Relaxed structures: Ca4Ni4Ga

In Ca4Ni4Ga, every Ga atom was replaced by Al, Cd or Pb. Each began in the structure of Ca4Ni4Ga, and the atoms and the lattice relaxed within its symmetry.

Ca4Ni4Ga (C2/m), relaxed in PBEsol:
{"group": "C2/m", "cell": {"a": 10.385, "b": 4.073, "c": 8.804, "beta": 108.2}, "sites": [["Ca", "4i", 0.1099, 0, 0.3847], ["Ca", "4i", 0.2361, 0, 0.836], ["Ga", "2a", 0, 0, 0], ["Ni", "4i", 0.0309, 0.5, 0.8685], ["Ni", "4i", 0.0804, 0.5, 0.6245]]}

Ca4Ni4Ga (C2/m), relaxed in r2SCAN+rVV10:
{"group": "C2/m", "cell": {"a": 10.45, "b": 4.096, "c": 8.818, "beta": 108.13}, "sites": [["Ca", "4i", 0.1104, 0, 0.3842], ["Ca", "4i", 0.2354, 0, 0.8361], ["Ga", "2a", 0, 0, 0], ["Ni", "4i", 0.0299, 0.5, 0.8686], ["Ni", "4i", 0.0786, 0.5, 0.6244]]}

Ca4Ni4Ga (C2/m), relaxed in HISS:
{"group": "C2/m", "cell": {"a": 10.62, "b": 4.062, "c": 9.033, "beta": 108.92}, "sites": [["Ca", "4i", 0.1062, 0, 0.3824], ["Ca", "4i", 0.2358, 0, 0.8358], ["Ga", "2a", 0, 0, 0], ["Ni", "4i", 0.0305, 0.5, 0.8719], ["Ni", "4i", 0.0832, 0.5, 0.623]]}

Ca4Ni4Ga (C2/m), relaxed in HSE06:
{"group": "C2/m", "cell": {"a": 10.615, "b": 4.082, "c": 9.0, "beta": 108.78}, "sites": [["Ca", "4i", 0.1075, 0, 0.3838], ["Ca", "4i", 0.236, 0, 0.8357], ["Ga", "2a", 0, 0, 0], ["Ni", "4i", 0.0303, 0.5, 0.87], ["Ni", "4i", 0.082, 0.5, 0.6235]]}

Ca4Ni4Al (C2/m), relaxed in PBEsol:
{"group": "C2/m", "cell": {"a": 10.447, "b": 4.072, "c": 8.845, "beta": 108.34}, "sites": [["Al", "2a", 0, 0, 0], ["Ca", "4i", 0.1098, 0, 0.3867], ["Ca", "4i", 0.237, 0, 0.835], ["Ni", "4i", 0.0309, 0.5, 0.8677], ["Ni", "4i", 0.0795, 0.5, 0.6247]]}

Ca4Ni4Al (C2/m), relaxed in r2SCAN+rVV10:
{"group": "C2/m", "cell": {"a": 10.528, "b": 4.092, "c": 8.863, "beta": 108.26}, "sites": [["Al", "2a", 0, 0, 0], ["Ca", "4i", 0.1102, 0, 0.3864], ["Ca", "4i", 0.2364, 0, 0.8349], ["Ni", "4i", 0.0299, 0.5, 0.8676], ["Ni", "4i", 0.0777, 0.5, 0.6245]]}

Ca4Ni4Al (C2/m), relaxed in HISS:
{"group": "C2/m", "cell": {"a": 10.696, "b": 4.052, "c": 9.061, "beta": 108.93}, "sites": [["Al", "2a", 0, 0, 0], ["Ca", "4i", 0.1063, 0, 0.3843], ["Ca", "4i", 0.2362, 0, 0.835], ["Ni", "4i", 0.03, 0.5, 0.8716], ["Ni", "4i", 0.082, 0.5, 0.6235]]}

Ca4Ni4Al (C2/m), relaxed in HSE06:
{"group": "C2/m", "cell": {"a": 10.683, "b": 4.071, "c": 9.025, "beta": 108.8}, "sites": [["Al", "2a", 0, 0, 0], ["Ca", "4i", 0.1075, 0, 0.3853], ["Ca", "4i", 0.2364, 0, 0.835], ["Ni", "4i", 0.0298, 0.5, 0.8702], ["Ni", "4i", 0.081, 0.5, 0.624]]}

Ca4Ni4Cd (C2/m), relaxed in PBEsol:
{"group": "C2/m", "cell": {"a": 10.177, "b": 4.256, "c": 8.967, "beta": 109.04}, "sites": [["Ca", "4i", 0.1097, 0, 0.3874], ["Ca", "4i", 0.2414, 0, 0.8358], ["Cd", "2a", 0, 0, 0], ["Ni", "4i", 0.0378, 0.5, 0.8562], ["Ni", "4i", 0.083, 0.5, 0.6213]]}

Ca4Ni4Cd (C2/m), relaxed in r2SCAN+rVV10:
{"group": "C2/m", "cell": {"a": 10.236, "b": 4.278, "c": 9.003, "beta": 109.04}, "sites": [["Ca", "4i", 0.1105, 0, 0.3875], ["Ca", "4i", 0.2412, 0, 0.8358], ["Cd", "2a", 0, 0, 0], ["Ni", "4i", 0.0372, 0.5, 0.8553], ["Ni", "4i", 0.0809, 0.5, 0.6212]]}

Ca4Ni4Cd (C2/m), relaxed in HISS:
{"group": "C2/m", "cell": {"a": 10.37, "b": 4.27, "c": 9.2, "beta": 109.77}, "sites": [["Ca", "4i", 0.1065, 0, 0.3864], ["Ca", "4i", 0.2426, 0, 0.8363], ["Cd", "2a", 0, 0, 0], ["Ni", "4i", 0.0388, 0.5, 0.8553], ["Ni", "4i", 0.0867, 0.5, 0.62]]}

Ca4Ni4Cd (C2/m), relaxed in HSE06:
{"group": "C2/m", "cell": {"a": 10.377, "b": 4.277, "c": 9.184, "beta": 109.6}, "sites": [["Ca", "4i", 0.1075, 0, 0.3871], ["Ca", "4i", 0.2422, 0, 0.836], ["Cd", "2a", 0, 0, 0], ["Ni", "4i", 0.0387, 0.5, 0.8544], ["Ni", "4i", 0.0855, 0.5, 0.6202]]}

Ca4Ni4Pb (C2/m), relaxed in PBEsol:
{"group": "C2/m", "cell": {"a": 10.402, "b": 4.225, "c": 9.09, "beta": 109.01}, "sites": [["Ca", "4i", 0.1099, 0, 0.3892], ["Ca", "4i", 0.2388, 0, 0.8329], ["Ni", "4i", 0.0369, 0.5, 0.8484], ["Ni", "4i", 0.0822, 0.5, 0.6183], ["Pb", "2a", 0, 0, 0]]}

Ca4Ni4Pb (C2/m), relaxed in r2SCAN+rVV10:
{"group": "C2/m", "cell": {"a": 10.435, "b": 4.255, "c": 9.109, "beta": 108.88}, "sites": [["Ca", "4i", 0.1107, 0, 0.3887], ["Ca", "4i", 0.2389, 0, 0.8336], ["Ni", "4i", 0.0359, 0.5, 0.8477], ["Ni", "4i", 0.0802, 0.5, 0.6181], ["Pb", "2a", 0, 0, 0]]}

Ca4Ni4Pb (C2/m), relaxed in HISS:
{"group": "C2/m", "cell": {"a": 10.724, "b": 4.141, "c": 9.329, "beta": 108.88}, "sites": [["Ca", "4i", 0.1067, 0, 0.3875], ["Ca", "4i", 0.2365, 0, 0.8315], ["Ni", "4i", 0.0356, 0.5, 0.8487], ["Ni", "4i", 0.0841, 0.5, 0.616], ["Pb", "2a", 0, 0, 0]]}

Ca4Ni4Pb (C2/m), relaxed in HSE06:
{"group": "C2/m", "cell": {"a": 10.72, "b": 4.165, "c": 9.311, "beta": 108.92}, "sites": [["Ca", "4i", 0.1078, 0, 0.3883], ["Ca", "4i", 0.2371, 0, 0.832], ["Ni", "4i", 0.0359, 0.5, 0.847], ["Ni", "4i", 0.0835, 0.5, 0.6162], ["Pb", "2a", 0, 0, 0]]}

Ca4Ni4Cd (C2/m), held on the lattice of Ca4Ni4Ga, relaxed in r2SCAN:
{"group": "C2/m", "cell": {"a": 10.52, "b": 4.109, "c": 8.854, "beta": 108.15}, "sites": [["Ca", "4i", 0.1089, 0, 0.3882], ["Ca", "4i", 0.2407, 0, 0.8341], ["Cd", "2a", 0, 0, 0], ["Ni", "4i", 0.0405, 0.5, 0.8526], ["Ni", "4i", 0.0847, 0.5, 0.6175]]}

Ca4Ni4Cd (C2/m), held on the lattice of Ca4Ni4Ga, relaxed in PBEsol:
{"group": "C2/m", "cell": {"a": 10.385, "b": 4.073, "c": 8.804, "beta": 108.2}, "sites": [["Ca", "4i", 0.1087, 0, 0.3881], ["Ca", "4i", 0.2417, 0, 0.8344], ["Cd", "2a", 0, 0, 0], ["Ni", "4i", 0.0413, 0.5, 0.8526], ["Ni", "4i", 0.0875, 0.5, 0.6171]]}

Ca4Ni4Cd (C2/m), held on the lattice of Ca4Ni4Ga, relaxed in r2SCAN+rVV10:
{"group": "C2/m", "cell": {"a": 10.451, "b": 4.095, "c": 8.819, "beta": 108.13}, "sites": [["Ca", "4i", 0.1094, 0, 0.3882], ["Ca", "4i", 0.2413, 0, 0.8343], ["Cd", "2a", 0, 0, 0], ["Ni", "4i", 0.0407, 0.5, 0.8525], ["Ni", "4i", 0.0855, 0.5, 0.6174]]}

Ca4Ni4Cd (C2/m), held on the lattice of Ca4Ni4Ga, relaxed in HISS:
{"group": "C2/m", "cell": {"a": 10.618, "b": 4.062, "c": 9.035, "beta": 108.92}, "sites": [["Ca", "4i", 0.1057, 0, 0.3881], ["Ca", "4i", 0.2418, 0, 0.8337], ["Cd", "2a", 0, 0, 0], ["Ni", "4i", 0.0427, 0.5, 0.8506], ["Ni", "4i", 0.0907, 0.5, 0.6156]]}

Ca4Ni4Cd (C2/m), held on the lattice of Ca4Ni4Ga, relaxed in HSE06:
{"group": "C2/m", "cell": {"a": 10.612, "b": 4.084, "c": 9.002, "beta": 108.78}, "sites": [["Ca", "4i", 0.1066, 0, 0.3883], ["Ca", "4i", 0.2416, 0, 0.8338], ["Cd", "2a", 0, 0, 0], ["Ni", "4i", 0.0423, 0.5, 0.8508], ["Ni", "4i", 0.0894, 0.5, 0.6161]]}
